Relaxed point defects in BaTa2P2O11 (R-3m)

Each is one defect in a periodic cell, named by the atoms that it adds and removes. Nearby atoms may have rearranged, and its site needn't be the most stable one. Unless it was free, the lattice is the bulk crystal's, which may come from another functional.

P in place of one O atom (Ba4O43P9Ta8, charge +3), loosely relaxed in r2SCAN:
64
Lattice="-10.5802 0 0 -5.2901 -9.1627 0 -5.2901 -3.0542 9.7178" pbc="T T T"
Ba -5.087 -0.101 0.003
Ba -0.179 -0.137 0.035
Ba -2.743 -4.4 0.05
O -5.448 -5.873 0.515
O -7.856 -1.444 0.486
O -10.292 -6.167 0.59
O -2.552 -1.568 0.552
P -10.73 -6.243 2.004
P -5.27 -6.144 1.967
P -7.97 -1.53 1.967
P -2.677 -1.542 2.056
O -5.282 -7.647 2.291
O -9.229 -9.895 2.437
O -11.876 -5.3 2.377
O -8.108 -3.074 2.375
O -10.991 -7.678 2.488
O -14.583 -5.502 2.543
O -9.238 -0.846 2.5
O -2.833 -2.982 2.596
O -6.717 -1.04 2.714
O -12.017 -0.868 2.675
O -6.502 -5.513 2.754
O -9.458 -5.73 2.904
Ta -7.68 -4.381 3.727
Ta -10.61 -9.24 3.804
Ta -15.858 -9.086 3.752
Ta -13.255 -4.609 3.821
O -9.233 -8.164 4.616
P -9.596 -5.705 4.619
O -14.492 -8.256 4.713
O -6.595 -8.035 4.686
O -9.44 -4.009 4.683
O -12.854 -6.167 4.808
O -12.033 -3.607 4.892
O -4.819 -1.577 4.88
O -15.831 -10.549 4.995
O -14.68 -4.162 4.972
O -6.684 -3.617 4.975
O -11.851 -8.685 5.091
Ta -7.947 -7.718 5.929
Ta -13.187 -7.638 5.943
Ta -10.657 -2.954 5.994
Ta -5.117 -2.999 6.065
O -7.912 -9.361 6.882
O -14.656 -6.738 7.049
O -6.623 -6.732 7.046
O -11.826 -11.203 7.116
O -10.599 -4.692 7.108
O -9.034 -2.413 7.068
O -13.411 -9.234 7.249
O -9.343 -6.896 7.179
O -11.858 -6.877 7.324
O -5.386 -4.59 7.313
O -17.142 -11.39 7.395
O -14.336 -2.374 7.374
P -13.187 -10.704 7.675
P -15.915 -6.097 7.67
P -10.583 -6.111 7.739
P -18.441 -10.641 7.794
O -13.187 -10.839 9.171
O -18.467 -10.277 9.227
O -15.933 -6.271 9.159
O -10.466 -6.007 9.228
Ba -13.31 -7.709 9.625

P in place of one O atom (Ba4O43P9Ta8, charge -1), loosely relaxed in r2SCAN:
64
Lattice="-10.5802 0 0 -5.2901 -9.1627 0 -5.2901 -3.0542 9.7178" pbc="T T T"
Ba -7.82 -4.517 0.014
Ba -2.759 -4.523 0.012
Ba -5.292 -0.136 0.011
O -5.287 -6.042 0.438
O -7.892 -1.549 0.437
O -2.682 -1.549 0.436
P -10.578 -6.113 1.847
P -5.291 -6.102 1.939
P -7.936 -1.53 1.939
P -2.647 -1.531 1.938
O -5.293 -7.57 2.431
O -9.203 -0.798 2.444
O -10.581 -7.55 2.515
O -11.824 -5.402 2.522
O -9.335 -5.4 2.522
O -6.557 -5.408 2.483
O -4.027 -5.408 2.489
O -7.964 -2.976 2.476
O -2.624 -2.978 2.475
O -6.697 -0.789 2.486
O -3.89 -0.793 2.479
O -1.383 -0.8 2.45
Ta -15.871 -9.154 3.735
Ta -10.581 -9.113 3.749
Ta -13.173 -4.608 3.748
Ta -7.986 -4.606 3.751
O -14.549 -8.385 4.835
O -6.61 -8.383 4.836
O -6.606 -3.824 4.755
O -3.965 -3.823 4.764
O -5.285 -1.529 4.766
O -15.871 -10.668 4.859
O -11.906 -8.409 4.893
O -9.252 -8.407 4.89
O -13.216 -6.101 4.903
O -7.945 -6.099 4.906
O -11.907 -3.791 4.886
O -9.25 -3.789 4.89
Ta -5.288 -3.06 5.847
Ta -13.241 -7.645 5.974
Ta -7.919 -7.646 5.975
Ta -10.581 -3.024 5.977
O -5.291 -4.668 7.09
O -6.69 -2.254 7.079
O -3.893 -2.256 7.089
O -11.833 -6.84 7.245
O -10.578 -4.662 7.228
O -17.265 -11.421 7.279
O -14.478 -11.416 7.276
O -18.52 -9.248 7.261
O -13.22 -9.245 7.264
O -17.122 -6.833 7.265
O -14.613 -6.828 7.269
O -9.323 -6.84 7.251
P -18.562 -10.717 7.758
P -13.179 -10.716 7.754
P -15.87 -6.062 7.756
P -10.58 -6.108 7.762
O -18.736 -10.804 9.242
O -13.004 -10.808 9.237
O -15.873 -5.871 9.241
O -10.586 -6.095 9.266
P -15.864 -9.163 9.57
Ba -5.292 -3.061 9.636

One Ba vacancy (Ba10O121P22Ta22, charge -2), relaxed in r2SCAN:
175
Lattice="10.5802 -9.1627 0 -10.5802 -3.0542 9.7178 -2.645 -10.6898 -9.7178" pbc="T T T"
P 2.633 -16.792 -7.787
P 0.036 -12.239 -7.807
O 2.644 -18.247 -7.258
O 3.893 -16.064 -7.26
O -4.074 -11.517 -7.262
O -1.207 -11.51 -7.257
O -2.647 -9.03 -7.264
O 1.38 -16.075 -7.234
O 6.672 -16.047 -7.23
O 0.007 -13.683 -7.233
O 1.281 -11.506 -7.234
Ta -2.645 -10.685 -6.153
Ta 2.645 -19.851 -5.96
Ta -0.018 -15.272 -5.96
Ta 5.288 -15.263 -5.964
Ta 2.645 -10.692 -5.958
O 1.322 -19.073 -4.868
O 3.968 -19.089 -4.87
O -0.02 -16.797 -4.857
O 5.289 -16.794 -4.875
O -3.975 -14.487 -4.874
O -1.329 -14.489 -4.873
O 3.952 -14.509 -4.867
O 6.597 -14.496 -4.852
O 9.255 -14.506 -4.859
O -2.648 -12.181 -4.922
O 2.641 -12.217 -4.854
O -3.95 -9.931 -4.928
O -1.348 -9.933 -4.918
O 1.316 -9.929 -4.869
O 3.967 -9.925 -4.859
O -0.008 -7.637 -4.869
O 1.31 -14.517 -4.848
Ta 0 -18.324 -3.756
Ta 2.635 -13.753 -3.764
Ta -2.653 -13.67 -3.813
Ta 7.934 -13.738 -3.76
Ta -5.237 -9.188 -3.818
Ta -0.056 -9.196 -3.809
O 0.013 -19.913 -2.483
O -3.895 -17.501 -2.472
O -1.385 -17.501 -2.472
O 1.4 -17.518 -2.478
O 3.922 -17.533 -2.494
O -2.644 -15.315 -2.512
O 2.66 -15.35 -2.471
O -9.31 -12.938 -2.483
O -6.543 -12.938 -2.469
O -4.031 -12.928 -2.481
O -1.265 -12.928 -2.483
O 1.25 -12.947 -2.466
O 4.027 -12.94 -2.485
O 6.541 -12.946 -2.461
O -5.286 -10.76 -2.487
O -0.002 -10.766 -2.479
O 5.291 -10.767 -2.466
O -3.902 -8.365 -2.487
O -1.395 -8.369 -2.479
O 1.359 -8.365 -2.494
O 3.881 -8.377 -2.476
O -2.649 -6.189 -2.474
O 2.643 -6.197 -2.472
O -1.263 -3.796 -2.487
P -2.639 -16.751 -1.956
P 2.672 -16.811 -1.952
P 0.032 -21.358 -1.908
P -5.287 -12.207 -1.942
P -0.007 -12.215 -1.939
P 5.28 -12.22 -1.936
P 2.615 -7.656 -1.95
P -2.649 -7.641 -1.944
P -0.001 -3.098 -1.91
O -2.637 -16.725 -0.453
O -7.9 -16.811 -0.43
O 2.676 -16.81 -0.448
O -5.278 -12.199 -0.441
O -0.012 -12.213 -0.437
O 5.255 -12.232 -0.435
O -10.432 -12.128 -0.424
O 2.612 -7.662 -0.446
O -2.657 -7.649 -0.442
O 7.783 -7.544 -0.424
O -0.002 -3.242 -0.426
Ba -5.26 -18.358 -0.003
Ba -0.035 -18.371 -0.003
Ba -7.995 -13.755 0.003
Ba -2.667 -13.769 -0.001
Ba 2.664 -13.759 0.019
Ba -5.312 -9.144 -0.017
Ba 0.018 -9.134 0.003
Ba 5.347 -9.149 -0.001
Ba -2.612 -4.532 0.004
Ba 2.613 -4.546 0.005
O -2.651 -19.661 0.427
O -10.43 -15.36 0.426
O 0.009 -15.254 0.444
O -5.26 -15.241 0.448
O 7.78 -10.772 0.425
O -7.903 -10.671 0.437
O -2.637 -10.689 0.439
O 2.63 -10.704 0.443
O -5.325 -6.093 0.449
O 5.252 -6.093 0.432
O -0.011 -6.177 0.455
P -2.648 -19.805 1.911
P 0.001 -15.262 1.946
P -7.928 -10.683 1.937
P -2.641 -10.688 1.94
P 2.639 -10.696 1.944
P -2.68 -1.545 1.91
P -5.264 -15.248 1.951
P -0.009 -6.152 1.958
P -5.321 -6.092 1.954
O -1.384 -19.106 2.485
O -5.291 -16.707 2.474
O 0.001 -16.714 2.475
O -6.53 -14.527 2.477
O -4.008 -14.536 2.496
O -1.253 -14.535 2.481
O 1.254 -14.537 2.488
O -7.939 -12.136 2.468
O -2.646 -12.137 2.481
O 2.638 -12.143 2.489
O -9.189 -9.957 2.462
O -6.675 -9.963 2.486
O -3.898 -9.956 2.468
O -1.383 -9.975 2.484
O 1.383 -9.975 2.482
O 3.895 -9.965 2.471
O 6.662 -9.967 2.488
O -5.308 -7.553 2.473
O -0.004 -7.589 2.513
O -6.57 -5.371 2.497
O -4.048 -5.384 2.479
O -1.263 -5.402 2.474
O 1.247 -5.402 2.474
O -2.659 -2.99 2.481
Ta -2.592 -13.707 3.81
Ta 2.588 -13.715 3.819
Ta -10.583 -9.165 3.761
Ta -5.284 -9.15 3.765
Ta 0.005 -9.233 3.814
Ta -2.648 -4.579 3.758
O -2.643 -15.267 4.869
O -3.962 -12.972 4.872
O -1.299 -12.972 4.92
O 1.302 -12.971 4.929
O -5.29 -10.686 4.856
O -0.001 -10.722 4.924
O 5.287 -10.687 4.861
O -9.247 -8.407 4.855
O -6.601 -8.393 4.868
O -3.958 -8.387 4.85
O -1.319 -8.413 4.874
O 1.326 -8.416 4.875
O -7.939 -6.109 4.878
O -2.629 -6.106 4.859
O -6.616 -3.815 4.872
O -3.97 -3.827 4.868
Ta -5.293 -12.211 5.96
Ta -7.936 -7.641 5.966
Ta -2.63 -7.631 5.961
Ta -5.294 -3.052 5.962
Ta -0.004 -12.218 6.155
O -3.931 -11.396 7.237
O -2.654 -9.22 7.236
O -9.32 -6.857 7.234
O -4.028 -6.828 7.236
O 0.001 -13.873 7.266
O -1.443 -11.394 7.257
O 1.426 -11.385 7.263
O -6.541 -6.84 7.261
O -5.292 -4.657 7.259
P -2.684 -10.664 7.809
P -5.281 -6.111 7.788
